Relaxed structures from a DFT study of C on As's site at the As core of the perfect 60° dislocation in GaAs (F-43m)

They can include metastable forms and reference structures, such as a clean host or a free molecule. Learned potentials proposed many of the starting structures, and made any amorphous part.

The defect in the dipole's cell (As287CGa288, charge -1), relaxed in r2SCAN:
576
Lattice="18.9511 -19.7375 -0.8986 22.6495 19.7375 0.508 0 0 16.0337" pbc="T T T"
As 24.82 -0.433 -0.236
As 23.013 -3.713 0.003
Ga 18.33 -2.882 -0.012
Ga 25.317 -2.871 0.006
Ga 23.181 -6.178 0.133
As 16.095 -3.753 0.077
As 20.661 -16.867 0.207
Ga 23.05 -16.044 0.213
As 23.2 -13.572 0.233
Ga 25.567 -12.785 0.248
As 25.612 -10.288 0.224
Ga 20.932 -9.459 0.217
As 20.874 -6.997 0.155
As 27.957 -6.923 0.199
Ga 16.265 -6.193 0.216
As 30.335 -3.434 0.182
Ga 16.132 -16.034 0.265
As 16.28 -13.579 0.323
Ga 18.587 -12.743 0.262
As 18.626 -10.287 0.262
Ga 27.955 -9.445 0.264
Ga 30.298 -5.992 0.266
Ga 14.07 -9.472 0.383
As 14.008 -7.052 0.386
Ga 11.624 -3.017 0.427
As 11.151 -0.636 0.37
As 11.784 -10.277 0.512
Ga 32.876 -2.735 0.489
As 7.168 -7.031 0.73
Ga 9.463 -6.286 0.654
As 40.434 -0.437 0.659
As 33.505 -0.314 0.732
Ga 35.919 0.45 0.69
As 9.433 -3.899 0.839
As 36.466 2.874 0.834
Ga 5.179 -2.838 0.906
Ga 1.213 0.433 1.042
Ga 32.141 3.975 1.005
Ga 34.446 7.055 0.958
As 5.83 -0.466 1.1
As 29.904 3.114 1.141
As 32.133 6.364 1.058
As 8.878 2.644 1.193
As 11.322 6.002 1.245
Ga 27.564 7.085 1.239
Ga 29.819 10.301 1.166
Ga 11.342 3.449 1.273
As 25.316 6.192 1.35
Ga 13.651 6.921 1.319
As 13.658 9.445 1.269
As 27.528 9.505 1.257
Ga 16.001 10.272 1.343
Ga 22.975 10.283 1.349
As 16.063 12.761 1.349
Ga 25.337 13.592 1.343
Ga 8.446 0.125 1.447
Ga 25.444 3.747 1.408
As 18.405 6.152 1.4
Ga 20.709 6.983 1.398
As 20.67 9.444 1.372
As 23.031 12.738 1.38
Ga 18.423 13.559 1.393
As 25.514 16.036 1.425
As 14.431 -0.538 1.533
As 16.25 2.834 1.451
As 23.21 2.861 1.498
Ga 18.55 3.684 1.482
As 18.621 16.023 1.454
Ga 20.998 16.864 1.463
As 21.358 -0.443 1.741
Ga 16.661 0.383 1.657
Ga 23.614 0.421 1.724
As 28.274 -0.355 1.768
As 19.516 -3.719 2.015
Ga 21.791 -2.885 1.977
As 26.602 -3.658 2.055
Ga 14.916 -2.924 2.059
Ga 28.946 -2.77 2.115
Ga 30.27 0.906 2.063
Ga 19.551 -16.029 2.218
Ga 22.05 -12.744 2.237
As 22.097 -10.276 2.223
Ga 24.429 -9.465 2.219
As 17.419 -7.013 2.222
As 24.39 -6.985 2.154
Ga 19.698 -6.174 2.152
Ga 26.715 -6.14 2.179
As 17.209 -16.883 2.256
As 19.717 -13.569 2.258
Ga 15.185 -12.724 2.343
As 29.12 -10.32 2.287
Ga 17.485 -9.459 2.272
As 31.475 -6.886 2.301
As 15.2 -10.29 2.372
Ga 12.87 -6.252 2.411
Ga 33.853 -6.12 2.449
As 12.739 -3.844 2.408
Ga 10.637 -9.502 2.538
As 34.014 -3.634 2.501
As 10.61 -7.105 2.6
Ga 36.453 -2.859 2.566
As 36.975 -0.429 2.683
Ga 39.364 0.421 2.674
Ga 6.106 -6.149 2.757
Ga 32.573 0.734 2.781
As 6.243 -3.719 2.859
Ga 8.501 -2.728 2.879
Ga 35.467 3.797 2.859
As 35.541 6.22 2.941
As 2.279 -0.423 3.039
Ga 4.675 0.391 3.045
As 33.175 3.09 2.977
As 5.232 2.834 3.103
Ga 7.692 3.6 3.138
Ga 30.998 7.124 3.086
As 30.965 9.523 3.145
C 9.023 -0.779 3.159
Ga 28.761 3.908 3.163
As 7.771 6.097 3.157
As 28.719 6.315 3.225
Ga 10.144 6.885 3.227
Ga 12.978 0.211 3.337
As 12.657 2.703 3.296
As 14.875 6.113 3.346
As 24.122 9.466 3.344
Ga 12.487 10.318 3.252
Ga 26.405 10.329 3.277
As 26.452 12.767 3.327
As 26.598 2.916 3.418
Ga 14.977 3.621 3.413
As 21.885 6.163 3.407
Ga 17.2 6.96 3.391
Ga 24.164 7.015 3.357
As 17.177 9.44 3.356
Ga 19.506 10.262 3.376
As 19.569 12.729 3.394
Ga 21.9 13.564 3.392
Ga 24.433 16.885 3.436
As 19.763 2.857 3.512
Ga 22.036 3.705 3.486
As 22.095 16.021 3.457
As 17.886 -0.449 3.706
Ga 20.146 0.408 3.704
Ga 27.04 0.499 3.719
As 24.82 -0.434 3.772
As 23.013 -3.713 4.012
Ga 18.327 -2.883 3.995
Ga 25.317 -2.872 4.015
Ga 23.181 -6.179 4.143
As 16.09 -3.75 4.083
As 10.845 -0.663 4.113
As 20.66 -16.866 4.213
Ga 23.049 -16.045 4.2
As 23.2 -13.573 4.238
As 25.612 -10.287 4.234
Ga 20.932 -9.458 4.226
As 20.874 -6.996 4.165
As 27.958 -6.923 4.208
Ga 16.264 -6.189 4.226
As 30.335 -3.434 4.191
Ga 16.132 -16.034 4.274
As 16.28 -13.579 4.332
Ga 25.566 -12.784 4.255
Ga 18.587 -12.744 4.27
As 18.626 -10.287 4.271
Ga 27.955 -9.445 4.273
Ga 30.298 -5.992 4.275
Ga 14.069 -9.472 4.393
As 14.008 -7.051 4.397
Ga 11.57 -2.979 4.402
As 11.783 -10.276 4.518
Ga 32.877 -2.736 4.498
Ga 9.448 -6.332 4.611
As 7.151 -7.049 4.734
As 9.407 -3.953 4.74
As 40.436 -0.438 4.67
As 33.505 -0.314 4.742
Ga 35.92 0.45 4.699
Ga 8.257 0.153 4.787
As 36.466 2.874 4.844
Ga 5.166 -2.871 4.86
As 5.761 -0.479 5.036
Ga 32.141 3.975 5.014
Ga 34.445 7.056 4.968
Ga 1.217 0.434 5.05
As 8.845 2.644 5.106
As 29.905 3.114 5.149
As 32.133 6.364 5.066
As 11.316 5.991 5.249
Ga 27.56 7.078 5.246
Ga 29.81 10.286 5.17
Ga 11.327 3.43 5.252
Ga 13.647 6.915 5.325
As 13.656 9.441 5.276
As 27.52 9.497 5.264
Ga 25.332 13.586 5.343
Ga 25.442 3.743 5.416
As 18.401 6.145 5.408
As 25.313 6.188 5.357
Ga 20.706 6.979 5.406
As 20.667 9.441 5.38
Ga 15.999 10.27 5.351
Ga 22.972 10.28 5.355
As 23.027 12.734 5.385
As 16.062 12.76 5.357
Ga 18.423 13.558 5.402
As 25.5 16.031 5.423
As 14.359 -0.551 5.484
As 16.24 2.827 5.458
As 23.208 2.859 5.506
Ga 18.543 3.677 5.49
As 18.621 16.023 5.464
Ga 20.999 16.864 5.472
Ga 16.604 0.369 5.634
As 21.357 -0.445 5.747
Ga 23.612 0.419 5.732
As 28.274 -0.356 5.776
As 19.513 -3.72 6.024
Ga 21.789 -2.887 5.986
As 26.602 -3.659 6.064
Ga 14.901 -2.915 6.057
Ga 28.946 -2.771 6.124
Ga 30.27 0.906 6.072
Ga 19.552 -16.029 6.225
Ga 22.051 -12.746 6.243
As 22.098 -10.278 6.232
Ga 24.429 -9.464 6.228
As 17.419 -7.013 6.229
As 24.39 -6.985 6.163
Ga 19.697 -6.174 6.161
Ga 26.716 -6.14 6.188
As 17.21 -16.883 6.265
As 19.717 -13.569 6.267
As 29.119 -10.326 6.295
Ga 17.485 -9.459 6.28
As 31.475 -6.888 6.309
Ga 15.186 -12.725 6.352
As 15.199 -10.29 6.381
Ga 12.851 -6.235 6.404
As 12.712 -3.82 6.377
Ga 10.633 -9.493 6.54
Ga 33.852 -6.122 6.457
As 34.014 -3.635 6.509
As 10.594 -7.092 6.591
Ga 36.453 -2.859 6.575
As 36.976 -0.428 6.692
Ga 39.364 0.42 6.682
Ga 6.071 -6.2 6.763
Ga 8.453 -3.082 6.81
Ga 32.574 0.735 6.79
As 6.149 -3.774 6.857
Ga 35.467 3.796 6.868
As 35.541 6.22 6.95
As 9.035 -0.708 7.014
As 2.309 -0.423 7.038
Ga 4.713 0.41 7.046
As 33.175 3.09 6.986
As 5.225 2.843 7.102
Ga 7.683 3.557 7.105
Ga 30.997 7.124 7.094
Ga 28.761 3.908 7.171
As 7.774 6.069 7.152
As 28.719 6.315 7.232
Ga 10.141 6.877 7.23
As 30.963 9.524 7.152
As 12.658 2.7 7.298
Ga 12.486 10.314 7.259
Ga 26.392 10.308 7.285
As 26.423 12.741 7.334
Ga 13.123 0.225 7.409
As 26.597 2.915 7.426
Ga 14.974 3.629 7.419
As 14.876 6.119 7.354
As 21.879 6.157 7.415
Ga 17.202 6.962 7.398
Ga 24.158 7.006 7.366
As 17.178 9.442 7.364
As 24.111 9.455 7.353
Ga 19.507 10.263 7.384
As 19.572 12.729 7.402
Ga 21.903 13.565 7.399
Ga 24.443 16.887 7.442
As 19.759 2.853 7.519
Ga 22.032 3.7 7.494
As 22.102 16.022 7.465
As 17.865 -0.449 7.695
Ga 20.131 0.403 7.7
Ga 27.04 0.498 7.727
As 24.82 -0.435 7.779
As 23.013 -3.716 8.021
Ga 18.316 -2.88 7.999
Ga 25.316 -2.873 8.023
As 16.079 -3.75 8.081
As 20.663 -16.867 8.22
Ga 23.049 -16.045 8.214
As 23.201 -13.574 8.245
As 25.614 -10.296 8.238
Ga 20.933 -9.461 8.235
As 20.874 -6.999 8.173
As 27.958 -6.926 8.216
Ga 16.257 -6.189 8.229
Ga 23.182 -6.181 8.153
As 30.335 -3.435 8.2
Ga 16.133 -16.034 8.283
As 16.28 -13.579 8.342
Ga 25.57 -12.796 8.254
Ga 18.588 -12.745 8.28
As 18.626 -10.288 8.279
Ga 27.955 -9.449 8.28
Ga 30.298 -5.994 8.283
Ga 14.063 -9.464 8.395
As 13.996 -7.04 8.392
Ga 11.626 -3.012 8.423
As 11.102 -0.645 8.354
As 11.778 -10.272 8.522
Ga 32.877 -2.736 8.507
Ga 9.467 -6.357 8.638
As 7.157 -7.048 8.742
As 40.447 -0.438 8.673
Ga 35.922 0.451 8.709
As 9.456 -3.978 8.773
As 33.507 -0.314 8.751
Ga 5.172 -2.865 8.89
As 36.466 2.876 8.854
Ga 8.161 0.313 9.043
Ga 32.14 3.976 9.022
Ga 34.444 7.059 8.973
As 5.726 -0.454 9.082
Ga 1.23 0.432 9.05
As 8.835 2.731 9.148
As 32.132 6.364 9.075
As 29.904 3.114 9.158
Ga 29.813 10.285 9.18
Ga 11.357 3.44 9.27
As 11.318 5.996 9.258
Ga 13.649 6.919 9.335
Ga 27.561 7.077 9.254
As 13.657 9.443 9.285
As 27.521 9.496 9.273
Ga 25.442 3.742 9.424
As 18.403 6.15 9.417
As 25.312 6.187 9.366
Ga 20.708 6.98 9.414
As 20.667 9.442 9.389
Ga 16.001 10.271 9.359
Ga 22.972 10.281 9.365
As 23.026 12.736 9.395
As 16.064 12.761 9.366
Ga 18.425 13.558 9.41
Ga 25.331 13.587 9.356
As 25.501 16.037 9.437
As 14.43 -0.543 9.539
As 16.246 2.831 9.466
As 23.207 2.858 9.513
Ga 18.547 3.682 9.499
As 18.624 16.023 9.472
Ga 21.004 16.864 9.48
As 21.351 -0.445 9.748
Ga 16.66 0.38 9.665
Ga 23.608 0.418 9.736
As 28.274 -0.357 9.784
As 19.509 -3.719 10.026
Ga 21.785 -2.886 9.991
As 26.601 -3.66 10.072
Ga 14.92 -2.926 10.074
Ga 28.946 -2.772 10.131
Ga 30.269 0.906 10.078
Ga 19.557 -16.032 10.237
As 22.099 -10.282 10.241
Ga 24.433 -9.477 10.238
As 17.413 -7.012 10.234
As 24.392 -6.994 10.172
Ga 19.693 -6.174 10.166
Ga 26.715 -6.143 10.196
As 17.214 -16.883 10.273
As 19.721 -13.572 10.276
Ga 22.055 -12.75 10.255
As 29.12 -10.323 10.304
Ga 17.482 -9.458 10.287
As 31.476 -6.887 10.318
Ga 15.183 -12.721 10.358
As 15.195 -10.285 10.385
Ga 12.863 -6.252 10.424
As 12.736 -3.84 10.41
Ga 33.854 -6.121 10.465
As 34.017 -3.635 10.517
Ga 10.638 -9.508 10.556
As 10.607 -7.112 10.616
Ga 36.457 -2.859 10.583
As 36.984 -0.429 10.699
Ga 39.377 0.419 10.691
Ga 6.075 -6.205 10.774
Ga 8.456 -3.089 10.823
Ga 32.573 0.735 10.798
As 6.154 -3.778 10.876
Ga 35.465 3.802 10.877
As 33.174 3.092 10.995
As 35.538 6.226 10.959
As 9.034 -0.721 11.111
As 2.285 -0.421 11.059
Ga 4.67 0.423 11.088
As 5.222 2.852 11.121
Ga 30.997 7.123 11.103
Ga 7.671 3.601 11.154
Ga 28.76 3.907 11.18
As 7.77 6.096 11.175
As 28.718 6.314 11.241
Ga 10.145 6.881 11.245
As 30.964 9.522 11.162
As 12.667 2.702 11.316
Ga 12.487 10.317 11.268
Ga 26.394 10.308 11.294
As 26.425 12.742 11.345
Ga 13.131 0.228 11.43
As 26.597 2.914 11.434
Ga 14.984 3.631 11.43
As 14.878 6.12 11.363
As 21.882 6.159 11.423
Ga 17.204 6.964 11.408
Ga 24.16 7.008 11.374
As 17.179 9.443 11.373
As 24.112 9.456 11.362
Ga 19.507 10.264 11.393
As 19.571 12.73 11.412
Ga 21.902 13.565 11.41
As 19.762 2.856 11.528
Ga 22.035 3.702 11.502
As 22.1 16.022 11.476
Ga 24.44 16.886 11.459
As 17.893 -0.448 11.719
Ga 20.152 0.407 11.715
Ga 27.038 0.497 11.734
As 24.817 -0.435 11.786
As 23.011 -3.715 12.025
Ga 18.328 -2.882 12.011
Ga 25.315 -2.873 12.03
As 16.091 -3.752 12.1
As 20.665 -16.867 12.236
Ga 23.054 -16.047 12.24
Ga 20.932 -9.46 12.241
As 20.873 -6.998 12.178
As 27.958 -6.925 12.225
Ga 16.263 -6.191 12.241
Ga 23.18 -6.181 12.157
As 30.335 -3.434 12.208
Ga 16.133 -16.033 12.289
As 16.28 -13.578 12.346
As 23.203 -13.576 12.262
Ga 25.573 -12.802 12.289
Ga 18.588 -12.744 12.286
As 18.625 -10.287 12.285
As 25.615 -10.3 12.257
Ga 27.955 -9.448 12.291
Ga 30.298 -5.994 12.291
Ga 14.066 -9.47 12.408
As 14.005 -7.049 12.412
Ga 11.633 -3.012 12.444
As 11.122 -0.637 12.412
As 11.779 -10.269 12.544
Ga 32.877 -2.736 12.514
Ga 9.473 -6.355 12.653
As 40.447 -0.438 12.69
Ga 35.922 0.451 12.712
As 7.161 -7.044 12.755
As 9.461 -3.976 12.789
As 33.507 -0.314 12.756
Ga 5.181 -2.863 12.915
As 36.467 2.875 12.858
Ga 32.14 3.977 13.031
Ga 34.443 7.062 12.988
As 5.716 -0.447 13.101
Ga 8.145 0.309 13.131
Ga 1.232 0.432 13.082
As 32.132 6.366 13.085
As 8.838 2.725 13.168
As 29.904 3.116 13.167
Ga 29.814 10.289 13.19
Ga 11.362 3.44 13.288
As 11.319 5.996 13.271
Ga 13.651 6.92 13.345
Ga 27.562 7.079 13.263
As 13.658 9.444 13.294
As 27.523 9.498 13.282
Ga 25.443 3.744 13.433
As 18.405 6.152 13.425
As 25.314 6.189 13.375
Ga 20.71 6.983 13.423
As 20.669 9.444 13.397
Ga 16.001 10.272 13.368
Ga 22.974 10.283 13.374
As 23.029 12.738 13.404
As 16.064 12.761 13.375
Ga 18.425 13.559 13.419
Ga 25.334 13.59 13.367
As 25.508 16.039 13.449
As 16.251 2.834 13.478
As 23.209 2.859 13.522
Ga 18.551 3.685 13.508
As 18.624 16.024 13.481
Ga 21.004 16.865 13.492
As 14.443 -0.542 13.55
Ga 16.67 0.384 13.677
Ga 23.614 0.419 13.748
As 21.359 -0.444 13.763
As 28.273 -0.355 13.792
As 19.515 -3.72 14.039
Ga 21.79 -2.886 14
As 26.601 -3.658 14.08
Ga 14.924 -2.925 14.089
Ga 28.945 -2.77 14.139
Ga 30.27 0.907 14.085
Ga 19.552 -16.028 14.246
As 22.097 -10.277 14.248
Ga 24.429 -9.464 14.244
As 17.419 -7.014 14.245
As 24.39 -6.985 14.178
Ga 19.697 -6.175 14.176
Ga 26.715 -6.14 14.204
As 17.21 -16.882 14.28
As 19.717 -13.568 14.284
Ga 22.051 -12.746 14.264
As 29.119 -10.325 14.313
Ga 17.485 -9.46 14.295
As 31.475 -6.888 14.327
Ga 15.186 -12.725 14.367
As 15.199 -10.291 14.395
Ga 12.863 -6.25 14.436
As 12.741 -3.839 14.429
Ga 33.852 -6.121 14.474
As 34.014 -3.635 14.526
Ga 10.634 -9.485 14.576
As 10.599 -7.083 14.648
Ga 36.453 -2.859 14.59
As 36.975 -0.428 14.707
Ga 39.363 0.421 14.698
Ga 6.078 -6.19 14.785
Ga 32.574 0.734 14.804
As 6.165 -3.767 14.9
Ga 8.475 -3.078 14.852
Ga 35.467 3.796 14.884
As 33.175 3.09 15.002
As 35.542 6.219 14.966
As 2.311 -0.422 15.081
As 5.232 2.84 15.143
Ga 30.998 7.127 15.113
As 9.002 -0.71 15.21
Ga 4.722 0.404 15.151
Ga 7.694 3.538 15.208
Ga 28.761 3.911 15.189
As 7.779 6.057 15.203
As 30.965 9.528 15.173
As 12.668 2.712 15.336
As 28.72 6.318 15.251
Ga 10.142 6.878 15.257
Ga 12.486 10.315 15.278
Ga 26.396 10.312 15.303
Ga 13.157 0.244 15.441
As 26.598 2.917 15.443
Ga 14.984 3.637 15.439
As 14.881 6.125 15.372
As 21.883 6.16 15.432
Ga 17.206 6.967 15.416
Ga 24.161 7.01 15.383
As 17.18 9.446 15.381
As 24.115 9.458 15.371
Ga 19.509 10.266 15.402
As 19.573 12.731 15.421
As 26.43 12.745 15.354
Ga 21.905 13.567 15.419
As 19.764 2.856 15.537
Ga 22.036 3.703 15.511
As 22.104 16.023 15.486
Ga 24.446 16.89 15.473
As 17.891 -0.447 15.733
Ga 20.151 0.407 15.727
Ga 27.041 0.5 15.744
